Relaxed surfaces of ZnSrO2 (I-42d)

Miller indices refer to the conventional cell with roughly a = 5.8 Å, c = 6.7 Å. A slab's termination, or an adsorbate's site, needn't be the most stable one. Unless it was free, the lattice is the bulk crystal's, which may come from another functional.

A (101) slab (24 O, 12 Sr and 12 Zn atoms), relaxed in r2SCAN with the first 18 atoms held:
48
Lattice="5.7118 0 0 0 9.0128 0 0 0 28.655" pbc="T T F"
O 3.918 2.89 12.118
O 1.062 7.397 12.118
Sr 0 1.311 12.671
Sr 2.856 5.818 12.671
O 1.428 4.007 13.506
O 4.284 8.513 13.506
Zn 2.856 2.66 13.775
Zn 0 7.166 13.775
O 1.794 1.081 14.328
O 4.65 5.587 14.328
Zn 0 4.008 14.88
Zn 2.856 8.514 14.88
O 4.284 2.661 15.149
O 1.428 7.167 15.149
Sr 0 0.85 15.984
Sr 2.856 5.356 15.984
O 1.062 3.777 16.537
O 3.918 8.283 16.537
O 0.998 2.046 7.695
Sr 0.352 4.18 8.047
Sr 2.885 0.889 8.355
O 4.331 3.053 9.123
O 1.718 7.903 9.222
Zn 0.047 1.6 9.346
Zn 2.715 6.4 9.653
O 1.773 4.754 9.927
O 4.666 0.211 10.075
Zn 2.904 3.193 10.444
Zn 0.065 7.653 10.384
O 4.326 6.275 10.636
O 1.469 1.853 10.717
Sr 5.697 4.453 11.524
Sr 2.831 0.022 11.593
Sr 2.841 2.215 17.131
Sr 5.687 6.646 17.062
O 4.325 4.814 17.938
O 1.47 0.392 18.019
Zn 0.048 3.475 18.211
Zn 2.921 8.027 18.271
O 1.81 6.457 18.58
O 4.629 1.914 18.728
Zn 5.571 0.267 19.002
Zn 2.903 5.067 19.309
O 4.574 7.777 19.433
O 1.476 3.615 19.532
Sr 0.029 5.779 20.3
Sr 3.208 2.488 20.608
O 3.853 4.622 20.96

A (102) slab (28 O, 14 Sr and 14 Zn atoms), relaxed in r2SCAN with the first 24 atoms held:
56
Lattice="5.7118 0 0 0 13.3831 0 0 0 24.7083" pbc="T T F"
O 1.428 8.055 10.676
Sr 2.856 2.724 10.866
O 1.062 4.397 10.866
Sr 2.856 6.07 10.866
Zn 2.856 9.415 10.866
O 1.794 11.088 10.866
Zn 2.856 12.761 10.866
O 1.428 0.738 11.057
O 4.284 12.309 12.163
Zn 0 0.286 12.354
O 4.65 1.959 12.354
Zn 0 3.632 12.354
Sr 0 6.978 12.354
O 3.918 8.651 12.354
Sr 0 10.323 12.354
O 4.284 4.992 12.545
O 1.428 3.18 13.651
Sr 2.856 1.194 13.842
Zn 2.856 4.54 13.842
O 1.794 6.213 13.842
Zn 2.856 7.886 13.842
Sr 2.856 11.231 13.842
O 1.062 12.904 13.842
O 1.428 9.246 14.033
Sr 2.72 11.121 7.839
O 1.161 12.876 7.808
O 1.138 9.462 8.007
Sr 2.826 7.745 8.106
Zn 2.498 0.723 8.197
Zn 2.748 4.182 8.22
O 1.967 2.474 8.336
O 1.723 5.713 8.311
Sr 5.622 1.74 9.227
O 4.358 3.829 9.167
O 3.887 13.242 9.161
Zn 0.066 5.196 9.311
Zn 0.029 8.464 9.27
O 4.117 9.718 9.332
Sr 5.682 11.628 9.386
O 4.691 6.834 9.478
O 4.691 10.467 15.231
Sr 5.682 5.673 15.323
O 4.117 7.583 15.376
Zn 0.029 8.837 15.439
Zn 0.066 12.105 15.397
O 4.358 0.089 15.542
Sr 5.622 2.178 15.481
O 3.887 4.059 15.547
O 1.967 1.444 16.373
O 1.723 11.588 16.397
Zn 2.498 3.195 16.511
Zn 2.748 13.119 16.488
Sr 2.826 9.556 16.602
O 1.138 7.839 16.702
O 1.161 4.425 16.9
Sr 2.72 6.18 16.869

A (103) slab (40 O, 20 Sr and 20 Zn atoms), relaxed in r2SCAN with the first 30 atoms held:
80
Lattice="9.6806 0 0 -3.3702 10.9153 0 0 0 26.1629" pbc="T T F"
O 3.56 5.199 11.198
O 1.875 10.657 11.198
Zn 5.451 4.672 11.467
Zn 3.766 10.13 11.467
O 7.968 0.966 11.874
O 6.283 6.423 11.874
Sr 0.61 0.188 12.005
Sr -1.075 5.646 12.005
O 1.659 2.39 12.274
O -0.026 7.848 12.274
Sr 3.766 1.163 12.543
Sr 2.081 6.62 12.543
O 5.246 3.114 12.674
O 3.561 8.572 12.674
Zn 6.921 2.137 13.081
Zn 5.236 7.595 13.081
O 8.185 3.638 13.351
O 6.5 9.096 13.351
Zn 0.396 3.111 13.62
Zn -1.29 8.569 13.62
O 1.228 4.862 14.027
O -0.457 10.32 14.027
Sr 3.551 4.085 14.158
Sr 1.866 9.543 14.158
O 6.284 0.829 14.427
O 4.599 6.287 14.427
Sr 6.706 5.059 14.696
Sr 5.021 10.517 14.696
O 0.191 1.553 14.827
O -1.494 7.011 14.827
Sr 3.377 3.749 7.687
O 0.318 10.876 7.903
O 1.953 5.472 7.999
Sr -0.603 8.751 8.099
O 5.121 5.256 8.181
Sr 2.446 10.1 8.523
O 7.217 1.086 8.626
Zn 6.813 5.364 8.9
Zn 8.672 0.014 9.079
Zn 0.543 6.044 9.13
O -1.449 6.645 9.072
Zn 2.481 0.695 9.229
Sr 3.569 6.733 9.295
O 0.556 0.926 9.439
O 1.312 8.042 9.376
O 3.289 2.433 9.737
O 4.671 9.216 9.747
Sr 5.684 2.07 10.065
Sr -0.663 2.79 10.289
O 6.988 4.07 10.339
O -1.135 9.883 10.371
Sr 6.822 8.196 10.499
O 0.677 4.816 10.664
Zn 2.313 3.71 10.891
Zn 0.587 9.117 10.926
Zn 1.838 0.565 15.139
O 3.19 1.992 15.236
Zn 0.173 6.016 15.217
Zn 3.298 6.934 15.735
Zn 5.001 1.492 15.803
O 1.419 7.458 15.762
O 3.993 8.706 16.088
O 5.77 3.27 16.192
Sr 6.272 8.004 16.275
O -2.306 10.131 16.464
Sr 8.132 2.604 16.738
Sr 1.719 3.231 16.713
Sr -0.194 9.141 16.813
O 1.486 10.722 16.803
O -0.178 4.865 16.855
O 3.202 5.249 16.974
Zn 3.209 10.17 17.096
O 8.064 0.319 17.225
Zn 4.957 4.663 17.161
O 6.395 5.868 17.273
Zn 0.256 0.42 17.663
Zn -1.503 5.998 17.732
Sr 1.413 6.373 18.118
O 0.438 2.143 18.207
O -0.591 7.455 18.405
